Relaxed point defects in Mg11As4Se5 (I-4m2)

Each is one defect in a periodic cell, named by the atoms that it adds and removes. Nearby atoms may have rearranged, and its site needn't be the most stable one. Unless it was free, the lattice is the bulk crystal's, which may come from another functional.

One Se vacancy (As20Mg55Se24), relaxed in r2SCAN:
99
Lattice="-8.6629 -4.3315 0 -21.6573 0 0 -2.1657 -2.1657 -26.7154" pbc="T T T"
Se -19.492 -6.496 -26.706
Se -19.492 -2.165 -26.705
Se -15.159 -2.167 -26.706
Se -6.496 -2.166 -26.705
Se -2.166 -2.166 -26.705
Mg -28.154 -4.331 -25.269
Mg -23.818 -4.332 -25.271
Mg -19.491 -4.331 -25.269
Mg -15.16 -4.332 -25.269
Mg -10.833 -4.33 -25.271
Se -25.985 -4.336 -23.836
Se -21.655 -4.334 -23.829
Se -17.326 -4.331 -23.831
Se -12.997 -4.329 -23.829
Se -8.666 -4.326 -23.837
Mg -21.657 -2.161 -22.404
Mg -17.313 -2.167 -22.393
Mg -12.994 -2.166 -22.383
Mg -8.676 -2.165 -22.392
Mg -4.331 -2.171 -22.404
As -23.823 -2.165 -20.798
As -19.479 -2.153 -20.798
As -15.15 -2.166 -20.775
As -10.838 -2.165 -20.775
As -6.509 -2.179 -20.798
Mg -28.154 -4.332 -19.386
Mg -23.815 -4.327 -19.382
Mg -19.488 -4.316 -19.406
Mg -15.163 -4.347 -19.406
Mg -10.836 -4.336 -19.381
Mg -21.649 -2.163 -19.147
Mg -17.311 -2.154 -19.108
Mg -12.994 -2.166 -19.077
Mg -8.678 -2.178 -19.108
Mg -4.339 -2.169 -19.146
As -12.978 -4.359 -17.715
As -8.682 -4.355 -17.716
As -25.97 -4.308 -17.716
As -21.673 -4.304 -17.715
As -17.325 -4.331 -17.742
Mg -19.491 -4.373 -16.16
Mg -28.155 -4.332 -16.157
Mg -15.16 -4.29 -16.16
Mg -10.829 -4.568 -16.051
Mg -23.822 -4.099 -16.054
Se -10.818 -2.251 -14.796
Se -19.547 -2.185 -14.771
Se -15.172 -2.081 -14.795
Se -6.443 -2.147 -14.771
Mg -21.854 -2.171 -13.544
Mg -4.136 -2.159 -13.544
Mg -17.343 -2.154 -13.386
Mg -12.994 -2.166 -13.394
Mg -8.647 -2.177 -13.386
Se -12.959 -4.367 -12.026
Se -8.687 -4.38 -12.025
Se -25.965 -4.283 -12.026
Se -21.694 -4.295 -12.027
Se -17.326 -4.331 -11.979
Mg -15.134 -4.352 -10.586
Mg -28.155 -4.331 -10.605
Mg -23.829 -4.333 -10.562
Mg -19.518 -4.31 -10.586
Mg -10.823 -4.33 -10.562
As -23.823 -2.166 -8.961
As -19.491 -2.157 -8.978
As -15.154 -2.173 -8.977
As -10.836 -2.158 -8.977
As -6.499 -2.174 -8.978
Mg -21.655 -2.162 -7.574
Mg -17.323 -2.166 -7.583
Mg -12.995 -2.166 -7.571
Mg -8.666 -2.165 -7.583
Mg -4.334 -2.169 -7.573
Mg -28.155 -4.331 -7.308
Mg -23.819 -4.331 -7.294
Mg -19.49 -4.329 -7.308
Mg -15.162 -4.334 -7.308
Mg -10.833 -4.332 -7.294
As -25.99 -4.336 -5.906
As -21.651 -4.33 -5.903
As -17.326 -4.331 -5.91
As -13.001 -4.333 -5.903
As -8.662 -4.327 -5.906
Mg -21.657 -2.163 -4.299
Mg -17.326 -2.168 -4.301
Mg -12.994 -2.166 -4.297
Mg -8.662 -2.163 -4.302
Mg -4.332 -2.169 -4.299
Se -23.823 -2.166 -2.863
Se -19.491 -2.165 -2.862
Se -15.161 -2.165 -2.862
Se -10.827 -2.166 -2.863
Se -6.497 -2.165 -2.862
Mg -28.155 -4.331 -1.426
Mg -23.823 -4.331 -1.425
Mg -19.492 -4.331 -1.427
Mg -15.16 -4.331 -1.425
Mg -10.828 -4.332 -1.426
